Relaxed structures: F-43m CdTe(110) on F-43m BeSe(110)

2 cells of CdTe(110) on 3 of BeSe(110), with [001] along [1-1-2]; the film is strained by −3.3% and −3.3% in the plane and +3.4% along its normal. The learned potential PET-MAD placed the film on the substrate, for up to three pairs of terminations. DFT then relaxed up to 6 Å on each side of the interface, with the rest of the substrate held and the rest of the film rigid, and the same atoms of each slab alone.

The interface (30 Be, 20 Cd, 30 Se and 20 Te atoms), relaxed in r2SCAN+rVV10:
100
Lattice="3.6455 5.1555 0 -7.291 5.1555 0 0 0 56" pbc="T T F"
Se 0.002 1.208 7.528
Se -3.643 6.363 7.528
Se 0.002 6.363 7.528
Be -1.821 2.209 8.076
Be -5.466 7.365 8.076
Be -1.821 7.365 8.076
Be 0.003 0.011 9.406
Be -3.643 5.167 9.406
Be 0.003 5.167 9.406
Se -5.467 3.871 9.469
Se -1.821 3.871 9.469
Se 1.824 3.871 9.469
Se 0.001 1.28 11.276
Be -1.821 2.573 11.297
Se -3.645 6.436 11.276
Se 0.001 6.436 11.276
Be -5.467 7.729 11.297
Be -1.821 7.729 11.297
Be 0 0 13.097
Se -5.468 3.867 13.097
Se -1.823 3.867 13.097
Se 1.823 3.867 13.097
Be -3.646 5.155 13.097
Be 0 5.155 13.097
Se 0 1.289 14.92
Be -1.823 2.578 14.92
Be 1.823 2.578 14.92
Se -3.646 6.444 14.92
Se 0 6.444 14.92
Be -1.823 7.733 14.92
Be 0 0 16.742
Se -5.468 3.867 16.742
Se -1.823 3.867 16.742
Se 1.823 3.867 16.742
Be -3.646 5.155 16.742
Be 0 5.155 16.742
Se 0 1.289 18.565
Be -1.823 2.578 18.565
Be 1.823 2.578 18.565
Se -3.646 6.444 18.565
Se 0 6.444 18.565
Be -1.823 7.733 18.565
Se 1.815 3.847 20.394
Se -1.815 3.866 20.4
Be -3.651 5.148 20.357
Be 0.015 5.15 20.36
Be 3.628 5.155 20.408
Se -1.83 9.026 20.353
Be -1.779 2.572 22.246
Se -3.659 6.467 22.167
Se 0.021 6.482 22.172
Be -1.832 7.745 22.174
Se -0.02 1.251 22.277
Be 1.772 2.574 22.259
Be -3.68 4.833 23.555
Be 0.059 4.867 23.581
Se -1.834 8.94 23.982
Be -3.688 10.094 24
Se 1.772 3.739 24.129
Se -1.788 3.906 24.107
Te 0.067 0.567 26.517
Cd -1.257 2.975 26.884
Te -0.308 7.715 26.868
Cd -4.68 5.119 27.443
Cd 2.773 4.497 28.94
Te -0.006 4.108 29.128
Cd -0.911 6.704 29.334
Te -3.704 6.927 29.261
Te -0.075 0.358 31.556
Te -3.721 2.936 31.556
Cd -0.932 3.012 31.556
Cd -4.577 5.589 31.556
Te -0.075 4.225 33.943
Cd 2.713 4.301 33.943
Te -3.721 6.803 33.943
Cd -0.932 6.878 33.943
Te -0.075 0.358 36.33
Te -3.721 2.936 36.33
Cd -0.932 3.012 36.33
Cd -4.577 5.589 36.33
Te -0.075 4.225 38.716
Cd 2.713 4.301 38.716
Te -3.721 6.803 38.716
Cd -0.932 6.878 38.716
Te -0.075 0.358 41.103
Te -3.721 2.936 41.103
Cd -0.932 3.012 41.103
Cd -4.577 5.589 41.103
Te -0.075 4.225 43.49
Cd 2.713 4.301 43.49
Te -3.721 6.803 43.49
Cd -0.932 6.878 43.49
Te -0.036 0.423 45.803
Te -3.681 3.001 45.803
Cd -0.878 3.099 45.976
Cd -4.523 5.676 45.976
Cd 2.44 3.917 47.652
Cd -1.205 6.494 47.652
Te -0.174 4.09 48.498
Te -3.819 6.668 48.498

The strained slab of F-43m CdTe(110) alone (20 Cd and 20 Te atoms), relaxed in r2SCAN+rVV10:
40
Lattice="3.6455 5.1555 0 -7.291 5.1555 0 0 0 35.84" pbc="T T F"
Te -0.178 0.22 6.944
Te -3.823 2.798 6.944
Cd -1.211 2.627 7.79
Cd -4.856 5.205 7.79
Cd 2.771 4.389 9.468
Cd -0.874 6.966 9.468
Te -0.035 4.289 9.638
Te -3.68 6.866 9.638
Te -0.071 0.359 11.954
Te -3.716 2.937 11.954
Cd -0.927 3.013 11.954
Cd -4.573 5.59 11.954
Te -0.071 4.226 14.341
Cd 2.718 4.301 14.341
Te -3.716 6.804 14.341
Cd -0.927 6.879 14.341
Te -0.071 0.359 16.728
Te -3.716 2.937 16.728
Cd -0.927 3.013 16.728
Cd -4.573 5.59 16.728
Te -0.071 4.226 19.114
Cd 2.718 4.301 19.114
Te -3.716 6.804 19.114
Cd -0.927 6.879 19.114
Te -0.071 0.359 21.501
Te -3.716 2.937 21.501
Cd -0.927 3.013 21.501
Cd -4.573 5.59 21.501
Te -0.071 4.226 23.888
Cd 2.718 4.301 23.888
Te -3.716 6.804 23.888
Cd -0.927 6.879 23.888
Te -0.031 0.424 26.201
Te -3.677 3.002 26.201
Cd -0.873 3.1 26.374
Cd -4.518 5.678 26.374
Cd 2.445 3.918 28.05
Cd -1.201 6.495 28.05
Te -0.169 4.091 28.896
Te -3.815 6.669 28.896
